Relaxed structures from a DFT study of the aqueous cleavage of the Ga-As bond of Ga(OH)2(H2O)-AsH2 (a cluster model of GaAs) by H3PO4; 3 further explicit waters

They can include metastable forms and fragments. Learned potentials proposed many of the starting structures.

The reactants' complex (1 As, 1 Ga, 15 H, 10 O and 1 P atoms, singlet), relaxed in B3LYP-D4 in a continuum of water:
28
pbc="F F F"
O 1.179 1.147 -1.698
Ga -0.66 1.04 -1.416
O -0.837 -0.904 -1.224
O -0.785 1.536 0.481
As -2.417 2.049 -2.724
O 0.785 0 1.858
P 2.173 -0.371 1.366
O 2.683 0.726 0.341
O 3.226 -0.226 2.571
O 2.342 -1.763 0.834
O 1.355 -2.241 -1.607
O -3.078 0.621 1.428
O -1.36 -1.523 1.305
H 1.43 1.956 -2.17
H 0.007 -1.431 -1.433
H -0.127 1.003 1.041
H -1.689 1.323 0.864
H -1.78 1.581 -4.031
H -1.688 3.39 -2.763
H -2.653 -0.261 1.535
H 2.077 0.896 -0.469
H 3.149 0.608 3.065
H 1.2 -3.194 -1.698
H 1.766 -2.121 -0.706
H -0.526 -1.098 1.636
H -3.322 0.9 2.324
H -1.338 -2.449 1.591
H -1.111 -1.195 -0.304

The products' complex (1 As, 1 Ga, 15 H, 10 O and 1 P atoms, singlet), relaxed in B3LYP-D4 in a continuum of water:
28
pbc="F F F"
O 0.336 -0.16 2.908
Ga 1.058 -0.364 1.228
O 2.868 -0.516 1.116
O 0.196 -1.966 0.596
As 3.105 0.714 -2.193
O -1.08 0.319 -1.835
P -0.734 1.342 -0.811
O -1.951 1.756 0.101
O -0.375 2.685 -1.589
O 0.461 1.011 0.094
O 0.285 -1.984 -1.99
O -2.344 -2 1.184
O -2.171 0.468 2.348
H 0.845 0.458 3.455
H 3.164 -0.265 0.222
H -0.794 -2.012 0.821
H 0.261 -2.069 -0.414
H 4.048 0.817 -3.386
H 1.868 0.533 -3.059
H -2.451 -1.123 1.624
H -2.045 1.269 0.987
H -0.149 3.441 -1.02
H -0.227 -1.134 -2.049
H -0.281 -2.659 -2.395
H -2.871 -1.944 0.372
H 2.925 2.222 -2.084
H -1.248 0.309 2.704
H -2.7 0.852 3.064

An intermediate (1 As, 1 Ga, 15 H, 10 O and 1 P atoms, singlet), relaxed in B3LYP-D4 in a continuum of water:
28
pbc="F F F"
O 0.082 1.898 -1.3
Ga -0.947 0.343 -1.329
O 0.357 -0.944 -2.062
O 1.021 2.377 1.099
As -3.14 0.232 -2.337
O -1 -0.212 0.498
P -0.069 -0.881 1.521
O -0.635 -0.514 2.95
O 0.09 -2.357 1.404
O 1.364 -0.191 1.408
O -0.198 -3.326 -1.11
O 2.735 -0.541 -1.003
O -0.762 2.095 3.18
H 0.669 2.305 0.157
H 0.124 -1.887 -1.784
H -0.14 -3.054 -0.157
H 1.323 0.819 1.343
H -3.06 -1.29 -2.442
H -2.571 0.432 -3.739
H 1.781 2.977 1.075
H 2.404 -0.501 -0.079
H -0.743 0.483 3.092
H 1.297 -0.792 -1.731
H -1.124 -3.577 -1.25
H -1.633 2.453 2.946
H 3.31 -1.321 -1.037
H -0.168 2.342 2.432
H -0.366 2.633 -1.744

An intermediate (1 As, 1 Ga, 15 H, 10 O and 1 P atoms, singlet), relaxed in B3LYP-D4 in a continuum of water:
28
pbc="F F F"
O 1.002 -1.544 1.183
Ga 0.828 0.376 1.036
O -0.504 0.997 2.128
O -2.48 2.789 -1.431
As 3.086 1.229 1.452
O 0.466 -0.981 -2.567
P -0.44 -0.063 -1.786
O 0.378 0.753 -0.714
O -0.951 1.068 -2.797
O -1.643 -0.726 -1.133
O -2.821 1.01 0.621
O -1.384 -2.466 0.851
O 2.206 -2.272 -0.992
H 1.522 -1.904 0.382
H -1.535 -1.872 0.059
H -1.527 1.751 -2.34
H -1.965 3.559 -1.144
H 3.291 2.645 1.02
H 4.161 0.463 0.75
H -1.418 -3.372 0.51
H -2.495 0.318 -0.007
H -2.625 2.251 -0.608
H -0.391 0.755 3.059
H -2.082 1.07 1.27
H 0.086 -1.992 1.131
H 3.491 1.215 2.891
H 2.164 -3.221 -1.183
H 1.58 -1.838 -1.64
